Relaxed surfaces of Zn2ScTi2TaO10 (Pbcm)

Miller indices refer to the conventional cell with roughly a = 9.9 Å, b = 10.2 Å, c = 7.6 Å. A slab's termination, or an adsorbate's site, needn't be the most stable one. Unless it was free, the lattice is the bulk crystal's, which may come from another functional.

A (102) slab (120 O, 12 Sc, 12 Ta, 24 Ti and 24 Zn atoms), relaxed in r2SCAN:
192
Lattice="10.4428 0 0 0 21.3468 0 0 0 24.1235" pbc="T T F"
O 6.249 0.123 7.317
O 9.415 10.796 7.317
O 9.814 -0.002 7.578
O 5.492 5.181 7.588
O 10.035 5.262 7.583
O 5.85 10.672 7.578
O 5.629 15.936 7.583
O 10.173 15.854 7.588
O 2.501 4.384 7.841
Sc 7.798 9.676 7.841
O 2.721 15.057 7.841
Sc 7.866 20.349 7.841
O 2.953 10.02 7.925
O 2.269 20.694 7.925
O 6.297 8.246 8.05
O 9.367 18.919 8.05
O 4.115 1.921 8.245
O 9.278 2.865 8.161
Ti 0.761 3.876 8.227
O 1.106 12.595 8.245
O 6.386 13.539 8.161
Ti 4.461 14.549 8.227
Ti 4.577 3.836 8.258
Ti 0.645 14.509 8.258
O 8.997 8.09 8.382
Ta 4.637 9.235 8.45
O 6.667 18.764 8.382
Ta 0.584 19.908 8.45
Zn 7.801 4.004 8.486
Zn 1.397 9.08 8.477
Zn 7.863 14.677 8.486
Zn 3.825 19.754 8.477
O 6.296 2.905 8.55
O 9.368 13.579 8.55
Ti 5.782 1.095 8.711
O 1.155 7.267 8.689
Ti 9.882 11.769 8.711
O 4.067 17.94 8.689
O 1.049 2.072 8.791
O 4.172 12.745 8.791
Ti 9.733 1.31 8.94
Zn 6.121 6.518 8.899
O 3.907 7.557 8.934
Ti 5.931 11.983 8.94
Zn 9.543 17.191 8.899
O 1.315 18.23 8.934
Ta 9.778 6.558 8.98
Ta 5.886 17.231 8.98
Zn 2.651 1.05 9.134
Zn 2.571 11.724 9.134
O 7.853 0.361 9.307
Sc 2.668 5.996 9.264
O 7.812 11.035 9.307
Sc 2.553 16.669 9.264
O 7.967 5.641 9.438
O 7.697 16.315 9.438
O 0.561 10.361 9.614
O 4.66 21.035 9.614
O 0.782 4.833 9.766
O 4.44 15.507 9.766
O 4.214 4.622 9.853
O 1.008 15.295 9.853
O 4.901 10.218 9.971
O 0.321 20.892 9.971
O 9.499 1.668 10.835
O 6.165 12.341 10.835
O 5.922 1.45 10.939
O 9.742 12.123 10.939
O 5.782 6.681 10.959
O 9.97 6.685 10.96
O 5.694 17.358 10.96
O 9.882 17.354 10.959
O 2.762 0.83 11.17
O 2.459 11.504 11.17
Sc 7.82 0.311 11.344
O 2.612 5.932 11.322
Sc 7.844 10.984 11.344
O 2.61 16.606 11.322
Zn 7.797 5.482 11.476
Zn 7.867 16.156 11.476
Ta 0.654 10.506 11.609
Ta 4.567 21.18 11.609
O 6.318 4.219 11.7
Ti 0.639 5.124 11.738
Ti 4.571 5.104 11.683
Zn 4.097 10.5 11.744
O 9.346 14.892 11.7
Ti 0.651 15.777 11.683
Ti 4.582 15.798 11.738
Zn 1.124 21.173 11.744
O 9.355 9.688 11.792
O 6.309 20.362 11.792
O 9.329 4.332 11.979
O 6.718 9.422 12.031
O 6.335 15.005 11.979
O 8.946 20.096 12.031
O 1.113 3.369 12.145
O 1.497 8.952 12.093
O 4.108 14.042 12.145
O 3.724 19.625 12.093
O 4.134 8.686 12.331
O 1.087 19.359 12.331
Ti 5.872 2.597 12.441
Ti 9.803 2.576 12.386
O 4.125 3.482 12.424
Zn 9.318 7.874 12.38
Ti 5.861 13.249 12.386
Ti 9.792 13.27 12.441
O 1.097 14.155 12.424
Zn 6.346 18.547 12.38
Ta 5.876 7.868 12.515
Ta 9.788 18.541 12.515
Zn 2.645 2.218 12.648
Zn 2.576 12.892 12.648
O 7.831 1.768 12.801
Sc 2.623 7.39 12.779
O 7.833 12.442 12.801
Sc 2.599 18.063 12.779
O 7.681 6.87 12.953
O 7.984 17.544 12.953
O 0.473 1.016 13.163
O 4.661 1.02 13.165
O 4.52 6.251 13.185
O 0.56 11.693 13.165
O 4.749 11.689 13.163
O 0.701 16.924 13.185
O 0.944 6.033 13.289
O 4.278 16.706 13.289
O 10.122 8.156 14.153
O 5.542 18.829 14.153
O 6.229 3.079 14.271
O 9.435 13.752 14.271
O 9.661 2.867 14.358
O 6.003 13.541 14.358
O 5.782 8.013 14.51
O 9.882 18.686 14.51
O 2.476 2.059 14.686
O 2.745 12.733 14.686
O 2.59 7.339 14.817
O 2.631 18.013 14.817
Sc 7.774 1.705 14.859
Sc 7.89 12.378 14.859
Zn 7.792 6.65 14.989
Zn 7.872 17.324 14.989
Ta 0.664 1.143 15.143
Ta 4.557 11.816 15.143
O 6.536 0.144 15.19
Zn 4.321 1.183 15.225
Ti 0.71 6.391 15.183
O 9.128 10.817 15.19
Zn 0.9 11.856 15.225
Ti 4.512 17.064 15.183
O 9.394 5.629 15.332
O 6.27 16.302 15.332
O 9.288 0.434 15.434
Ti 4.661 6.605 15.412
O 6.376 11.107 15.434
Ti 0.561 17.279 15.412
Zn 2.642 3.697 15.637
O 4.147 4.795 15.573
Zn 6.618 9.294 15.647
Zn 2.579 14.37 15.637
O 1.075 15.469 15.573
Zn 9.046 19.967 15.647
Ta 9.858 9.139 15.674
O 3.776 10.284 15.741
Ta 5.806 19.812 15.674
O 1.445 20.957 15.741
Ti 9.682 3.825 15.896
Ti 5.866 3.865 15.866
O 6.328 5.779 15.879
Ti 5.982 14.498 15.896
Ti 9.798 14.538 15.866
O 9.337 16.453 15.879
O 1.165 4.835 15.962
O 4.057 15.509 15.962
O 1.076 10.128 16.073
O 4.146 20.802 16.073
O 8.174 8.354 16.199
O 7.49 19.027 16.199
O 7.942 3.317 16.283
Sc 2.577 8.698 16.283
O 7.722 13.99 16.283
Sc 2.644 19.372 16.283
O 0.408 2.438 16.541
O 4.951 2.52 16.535
O 0.629 7.702 16.545
O 4.814 13.112 16.541
O 0.27 13.193 16.535
O 4.593 18.376 16.545
O 4.194 7.578 16.807
O 1.027 18.251 16.807

A (120) slab (120 O, 12 Sc, 12 Ta, 24 Ti and 24 Zn atoms), relaxed in r2SCAN with the first 91 atoms held:
192
Lattice="7.4023 0 0 0 22.5819 0 0 0 29.4336" pbc="T T F"
Zn 1.851 20.509 11.622
O 3.716 1.596 11.774
O 7.387 1.596 11.774
O 1.851 9.879 12.08
O 1.851 14.214 12.096
O 5.552 14.043 12.161
Zn 0 18.102 12.152
Zn 3.701 18.102 12.152
O 0 7.179 12.344
O 3.701 7.179 12.344
O 5.552 9.969 12.425
O 5.552 18.93 12.403
O 3.783 4.155 12.454
O 7.32 4.155 12.454
Ta 5.552 11.796 12.55
Ti 0.033 14.458 12.489
Ti 3.668 14.458 12.489
O 1.851 22.169 12.601
Sc 5.552 7.968 12.748
O 0.015 12.393 12.722
O 3.686 12.393 12.722
O 1.851 18.781 12.687
O 5.552 21.834 12.725
Sc 1.851 7.962 12.76
Zn 1.851 11.631 12.881
O 3.783 16.262 12.879
O 7.32 16.262 12.879
O 1.851 2.082 13.448
O 5.552 2.126 13.625
Ti 3.734 2.587 13.6
Ti 7.369 2.587 13.6
Ti 0.033 5.507 13.709
Ti 3.668 5.507 13.709
O 1.851 5.969 13.685
O 5.552 6.013 13.862
O 0.082 14.415 14.431
O 3.619 14.415 14.431
Zn 5.552 19.045 14.429
Sc 1.851 0.126 14.561
Sc 5.552 0.132 14.55
O 1.851 8.842 14.585
O 5.552 11.895 14.623
O 3.716 18.283 14.588
O 7.387 18.283 14.588
O 5.552 8.507 14.709
Ti 3.734 16.218 14.821
Ti 7.369 16.218 14.821
Ta 1.851 18.88 14.76
O 0.082 3.939 14.856
O 3.619 3.939 14.856
O 1.851 11.747 14.907
O 1.851 20.708 14.885
O 0 0.915 14.966
O 3.701 0.915 14.966
O 1.851 16.633 15.148
Zn 0 12.574 15.158
Zn 3.701 12.574 15.158
O 5.552 16.462 15.214
O 5.552 20.798 15.23
O 0.015 6.498 15.536
O 3.686 6.498 15.536
Zn 5.552 10.167 15.687
Ta 5.552 6.981 15.927
Ta 1.851 9.99 16.012
Zn 1.851 6.803 16.252
O 3.716 10.473 16.403
O 7.387 10.473 16.403
O 1.851 0.509 16.726
O 1.851 18.755 16.709
O 5.552 0.338 16.791
Zn 0 4.397 16.782
Zn 3.701 4.397 16.782
O 5.552 5.224 17.032
O 0 16.055 16.973
O 3.701 16.055 16.973
Ti 0.033 0.752 17.118
Ti 3.668 0.752 17.118
O 3.783 13.031 17.083
O 7.32 13.031 17.083
O 5.552 18.845 17.054
O 1.851 8.463 17.23
Ta 5.552 20.673 17.179
O 1.851 5.076 17.317
O 5.552 8.129 17.354
Sc 1.851 16.839 17.389
Sc 5.552 16.845 17.378
O 0.015 21.269 17.351
O 3.686 21.269 17.351
O 3.783 2.556 17.508
O 7.32 2.556 17.508
Zn 1.851 20.507 17.511
O 1.851 0.797 7.271
O 1.851 5.411 7.429
O 5.552 1.181 7.586
O 5.552 4.977 7.552
Zn 3.764 9.191 7.826
Zn 7.339 9.191 7.826
O 5.552 9.852 7.82
O 3.741 17.775 7.824
O 7.363 17.775 7.824
O 3.761 20.859 7.884
O 7.343 20.859 7.884
O 0.05 3.402 7.981
O 3.651 3.402 7.981
Ti 0.092 5.401 8.027
Ti 3.609 5.401 8.027
Zn 1.851 2.404 8.13
Ta 5.552 2.918 8.132
O 1.851 9.598 8.107
Sc 1.851 21.698 8.062
Sc 5.552 21.745 8.17
O 3.835 7.251 8.282
O 7.268 7.251 8.282
O 1.851 15.631 8.779
O 5.552 15.651 8.785
Ti 3.703 16.39 8.974
Ti 7.4 16.39 8.974
Ti 0.028 19.262 8.964
Ti 3.673 19.262 8.964
O 1.851 19.572 9.071
O 5.552 19.654 9.324
Zn 5.552 10.221 9.776
O 0.135 5.409 9.867
O 3.566 5.409 9.867
O 1.851 22.522 9.949
O 5.552 2.917 10.014
O 3.716 9.367 10.012
O 7.387 9.367 10.012
O 1.851 11.866 9.954
Sc 1.851 13.933 10.047
Ta 1.851 10.018 10.117
Sc 5.552 13.951 10.067
O 5.552 22.209 10.068
O 1.851 2.778 10.178
Ti 3.729 7.293 10.217
Ti 7.374 7.293 10.217
O 0.026 17.568 10.265
O 3.675 17.568 10.265
O 3.703 14.595 10.376
O 7.4 14.595 10.376
O 1.851 7.699 10.51
O 5.552 11.987 10.499
Zn 0.081 3.558 10.617
Zn 3.62 3.558 10.617
O 5.552 7.5 10.574
O 0.022 20.183 10.901
O 3.679 20.183 10.901
Zn 5.552 1.056 11.337
Ta 5.552 20.6 11.289
Ta 1.851 1.05 11.379
O 1.851 10.921 18.003
O 5.552 10.982 18.232
Ti 3.737 11.384 18.321
Ti 7.366 11.384 18.321
Ti 0.021 14.244 18.474
Ti 3.681 14.244 18.474
O 1.851 14.882 18.471
O 5.552 14.901 18.524
O 0.122 0.734 19.075
O 3.579 0.734 19.075
Zn 5.552 5.604 19.137
O 3.747 4.581 19.249
O 7.357 4.581 19.249
Sc 1.851 8.954 19.167
O 1.851 17.764 19.198
O 5.552 20.976 19.174
Ta 1.851 5.074 19.252
Sc 5.552 8.942 19.27
O 5.552 17.521 19.314
Ti 3.779 2.529 19.387
Ti 7.324 2.529 19.387
O 0.054 9.736 19.449
O 3.647 9.736 19.449
O 0.071 12.752 19.516
O 3.63 12.752 19.516
O 1.851 20.757 19.463
O 1.851 6.812 19.719
Zn 3.714 21.183 19.719
Zn 7.389 21.183 19.719
O 5.552 2.584 19.949
O 1.851 3.027 19.897
O 5.552 7.199 19.985
O 3.745 15.375 20.323
O 7.359 15.375 20.323
Ta 5.552 16.078 20.496
Zn 1.851 15.879 20.621
Ta 1.851 18.839 20.71
Zn 5.552 18.91 20.987
O 0.031 19.579 20.962
O 3.67 19.579 20.962
O 1.851 17.437 21.849
O 5.552 17.155 21.942

A (001) slab (80 O, 8 Sc, 8 Ta, 16 Ti and 16 Zn atoms), relaxed in r2SCAN with the first 64 atoms held:
128
Lattice="10.0111 0 0 0 10.4428 0 0 0 27.9362" pbc="T T F"
O 3.043 0.535 11.249
Ti 8.691 0.627 11.201
Zn 1.756 2.611 11.233
O 7.841 2.611 11.233
O 0.46 4.106 11.151
O 3.043 4.687 11.218
Ti 1.32 5.848 11.201
O 6.968 5.756 11.249
O 2.171 7.832 11.233
Zn 8.255 7.832 11.233
O 9.551 9.328 11.151
O 6.968 9.908 11.218
O 0.46 1.115 11.316
Ti 8.691 4.594 11.266
O 9.551 6.336 11.316
Ti 1.32 9.816 11.266
O 8.173 0.725 13.084
Zn 3.645 1.028 13.084
O 5.569 1.128 13.084
Sc 6.954 2.617 13.084
O 2.605 2.771 13.084
O 5.33 3.829 13.084
O 8.294 4.359 13.084
Ta 3.652 4.563 13.084
O 1.839 5.947 13.084
Zn 6.366 6.25 13.084
O 4.442 6.349 13.084
Sc 3.057 7.838 13.084
O 7.406 7.993 13.084
O 4.681 9.05 13.084
O 1.717 9.581 13.084
Ta 6.36 9.785 13.084
O 3.043 0.535 14.919
O 0.46 1.115 14.852
Zn 1.756 2.611 14.934
O 7.841 2.611 14.934
Ti 8.691 4.594 14.902
O 3.043 4.687 14.95
O 6.968 5.756 14.919
O 9.551 6.336 14.852
O 2.171 7.832 14.934
Zn 8.255 7.832 14.934
Ti 1.32 9.816 14.902
O 6.968 9.908 14.95
Ti 8.691 0.627 14.967
O 0.46 4.106 15.017
Ti 1.32 5.848 14.967
O 9.551 9.328 15.017
Ta 3.652 0.658 16.785
O 8.294 0.862 16.785
O 5.33 1.392 16.785
O 2.605 2.45 16.785
Sc 6.954 2.604 16.785
O 5.569 4.093 16.785
Zn 3.645 4.193 16.785
O 8.173 4.496 16.785
Ta 6.36 5.879 16.785
O 1.717 6.084 16.785
O 4.681 6.614 16.785
O 7.406 7.672 16.785
Sc 3.057 7.826 16.785
O 4.442 9.315 16.785
Zn 6.366 9.415 16.785
O 1.839 9.717 16.785
O 0.44 0.949 7.044
O 9.572 6.17 7.044
O 7.985 2.698 7.443
O 2.027 7.92 7.443
O 2.919 4.897 7.512
O 7.092 10.119 7.512
O 2.93 0.452 7.579
Ti 8.586 0.575 7.615
Ti 8.622 4.47 7.596
O 7.081 5.673 7.579
Ti 1.425 5.797 7.615
Ti 1.389 9.691 7.596
O 0.455 4.052 7.697
O 9.556 9.273 7.697
Zn 1.39 2.389 7.841
Zn 8.622 7.61 7.841
Zn 3.62 4.204 9.243
Zn 6.392 9.426 9.243
O 5.336 1.389 9.335
Sc 6.963 2.591 9.319
O 4.675 6.61 9.335
Sc 3.048 7.812 9.319
Ta 3.664 0.632 9.354
O 8.428 0.965 9.385
O 2.586 2.451 9.385
O 5.563 4.076 9.376
O 8.217 4.452 9.409
Ta 6.347 5.853 9.354
O 1.583 6.187 9.385
O 7.425 7.673 9.385
O 4.448 9.298 9.376
O 1.794 9.674 9.409
O 3.267 4.863 18.51
O 6.744 10.084 18.51
Zn 1.682 2.584 18.588
O 0.512 4.14 18.635
Zn 8.329 7.806 18.588
O 9.499 9.361 18.635
O 3.033 0.579 18.675
Ti 8.716 0.654 18.658
O 7.789 2.607 18.658
O 6.978 5.8 18.675
Ti 1.295 5.876 18.658
O 2.222 7.829 18.658
Ti 8.652 4.567 18.85
Ti 1.359 9.788 18.85
O 0.445 1.133 18.857
O 9.567 6.355 18.857
Zn 3.782 1.263 20.317
O 5.331 3.787 20.334
Ta 3.629 4.577 20.276
Zn 6.229 6.485 20.317
O 4.681 9.009 20.334
Ta 6.382 9.798 20.276
O 2.714 2.886 20.432
O 7.297 8.107 20.432
O 7.98 0.676 20.454
Sc 6.984 2.604 20.486
O 8.208 4.236 20.533
O 2.031 5.897 20.454
Sc 3.028 7.826 20.486
O 1.803 9.458 20.533
O 5.527 1.051 20.967
O 4.484 6.273 20.967
